Relaxed structures: Pmmn Ag3Sn(100) on Pm-3m SrMg(111)

2 cells of Ag3Sn(100) on 2 of SrMg(111), with [010] along [10-1]; the film is strained by −0.9% and −1.8% in the plane and +1.8% along its normal. The learned potential PET-MAD placed the film on the substrate, for up to three pairs of terminations. DFT then relaxed up to 6 Å on each side of the interface, with the rest of the substrate held and the rest of the film rigid, and the same atoms of each slab alone.

The interface (30 Ag, 10 Mg, 10 Sn and 10 Sr atoms), relaxed in r2SCAN+rVV10:
60
Lattice="5.9101 0 0 0 10.2366 0 0 0 35.84" pbc="T T F"
Sr 2.956 1.704 6.614
Sr 0.001 6.822 6.614
Mg 2.96 5.117 7.981
Mg 0.005 10.235 7.981
Sr 0.004 3.409 9.011
Sr 2.959 8.527 9.011
Mg 2.961 1.704 10.159
Mg 0.005 6.823 10.159
Sr 2.955 5.116 11.461
Sr 0 10.235 11.461
Mg 0.037 3.415 12.672
Mg 2.915 8.552 12.728
Sr 2.992 1.734 13.704
Sr 5.867 6.81 13.69
Mg 0.146 0.001 15.103
Mg 2.815 5.154 15.237
Sr 5.764 3.4 16.38
Sr 3.11 8.609 16.399
Mg 0.235 6.823 17.118
Mg 2.773 1.785 17.164
Ag 2.659 4.894 18.127
Sn 0.007 10.218 18.198
Ag 4.484 7.753 19.336
Ag 1.297 2.461 19.381
Ag 4.283 2.577 19.363
Sn 5.751 5.045 19.395
Ag 1.548 7.765 19.351
Ag 2.995 10.214 19.352
Ag 5.797 1.67 21.741
Ag 1.414 4.223 21.72
Sn 2.913 6.772 21.68
Ag 5.881 6.827 21.725
Ag 1.385 9.367 21.737
Sn 2.856 1.67 21.765
Ag 4.356 4.226 21.775
Ag 4.379 9.339 21.763
Ag 1.409 2.532 24.193
Ag 4.354 2.526 24.192
Ag 2.888 5.045 24.192
Sn 5.838 5.067 24.192
Ag 4.354 7.644 24.192
Ag 1.409 7.65 24.193
Ag 2.888 10.164 24.192
Sn 5.838 10.185 24.192
Ag 5.839 1.648 26.634
Sn 2.88 1.682 26.617
Ag 1.37 4.226 26.641
Ag 4.397 4.226 26.645
Sn 2.88 6.8 26.617
Ag 5.839 6.766 26.634
Ag 1.37 9.345 26.641
Ag 4.397 9.345 26.645
Ag 1.394 2.51 29.019
Ag 4.372 2.51 29.022
Ag 1.394 7.628 29.019
Ag 4.372 7.628 29.022
Ag 2.881 5.039 29.05
Ag 2.881 10.158 29.05
Sn 5.838 5.044 29.277
Sn 5.838 10.162 29.277

The strained slab of Pmmn Ag3Sn(100) alone (30 Ag and 10 Sn atoms), relaxed in r2SCAN+rVV10:
40
Lattice="5.9101 0 0 0 10.2366 0 0 0 24" pbc="T T F"
Sn 5.833 5.055 7.016
Sn 5.833 10.174 7.016
Ag 1.39 2.509 7.133
Ag 4.365 2.509 7.133
Ag 2.878 5.035 7.121
Ag 1.39 7.628 7.133
Ag 4.365 7.627 7.133
Ag 2.877 10.153 7.121
Sn 2.878 1.68 9.553
Ag 5.834 1.672 9.561
Ag 1.376 4.226 9.554
Ag 4.382 4.225 9.553
Sn 2.878 6.798 9.553
Ag 5.833 6.79 9.561
Ag 1.377 9.344 9.555
Ag 4.382 9.344 9.553
Ag 1.405 2.533 12.002
Ag 4.35 2.527 12.002
Ag 2.883 5.046 12.002
Sn 5.834 5.068 12.001
Ag 4.35 7.645 12.002
Ag 1.405 7.651 12.002
Ag 2.883 10.165 12.002
Sn 5.834 10.186 12.001
Ag 5.834 1.649 14.443
Sn 2.876 1.683 14.427
Sn 2.876 6.801 14.427
Ag 5.834 6.767 14.443
Ag 1.366 4.227 14.45
Ag 4.393 4.227 14.455
Ag 1.366 9.345 14.45
Ag 4.393 9.346 14.455
Ag 1.39 2.511 16.829
Ag 4.367 2.511 16.832
Ag 1.39 7.629 16.829
Ag 4.367 7.629 16.832
Ag 2.876 5.04 16.86
Ag 2.876 10.159 16.86
Sn 5.833 5.045 17.087
Sn 5.833 10.163 17.087

The interface (30 Ag, 10 Mg, 10 Sn and 10 Sr atoms), relaxed in r2SCAN+rVV10:
60
Lattice="5.9101 0 0 0 10.2366 0 0 0 35.84" pbc="T T F"
Mg 0.007 -0.001 6.746
Mg 2.962 5.118 6.746
Sr 0.007 3.409 7.581
Sr 2.962 8.528 7.581
Mg 2.962 1.701 8.597
Mg 0.007 6.819 8.597
Sr 0.002 -0.001 10.036
Sr 2.957 5.117 10.036
Mg 0.005 3.413 11.18
Mg 2.96 8.531 11.18
Sr 2.948 1.704 12.498
Sr 5.904 6.824 12.476
Mg 2.946 5.12 13.387
Mg 5.9 10.22 13.408
Sr 5.864 3.442 14.84
Sr 2.944 8.559 14.86
Mg 2.905 1.757 16.237
Mg 5.864 6.886 16.195
Sr 2.855 5.149 16.715
Sr 5.908 0.093 16.753
Sn 4.177 7.81 18.509
Ag 1.472 2.741 18.749
Sn 4.466 2.686 18.711
Ag 2.723 0.128 18.817
Ag 5.9 5.244 18.807
Ag 1.292 7.812 18.757
Ag 3.029 5.265 19.548
Ag 5.536 10.161 19.57
Ag 5.759 3.468 21.343
Ag 2.968 8.581 21.286
Sn 1.41 0.905 21.488
Ag 2.805 3.422 21.584
Sn 1.339 6.029 21.564
Ag 4.27 0.939 21.717
Ag 4.41 6.024 21.725
Ag 5.909 8.524 21.683
Ag 2.858 0.049 24.033
Ag 5.823 0.043 24.033
Ag 1.391 2.648 24.033
Sn 4.343 2.626 24.032
Ag 2.858 5.167 24.033
Ag 5.823 5.161 24.033
Sn 4.343 7.745 24.032
Ag 1.391 7.766 24.033
Sn 1.385 0.893 26.457
Ag 4.343 0.927 26.474
Ag 2.901 3.467 26.486
Ag 5.785 3.467 26.481
Sn 1.385 6.011 26.457
Ag 4.343 6.045 26.474
Ag 2.901 8.585 26.486
Ag 5.785 8.585 26.481
Ag 2.876 0.065 28.863
Ag 5.809 0.065 28.86
Ag 1.385 2.654 28.89
Ag 2.876 5.183 28.863
Ag 5.809 5.183 28.86
Ag 1.385 7.772 28.89
Sn 4.342 2.649 29.118
Sn 4.342 7.768 29.118
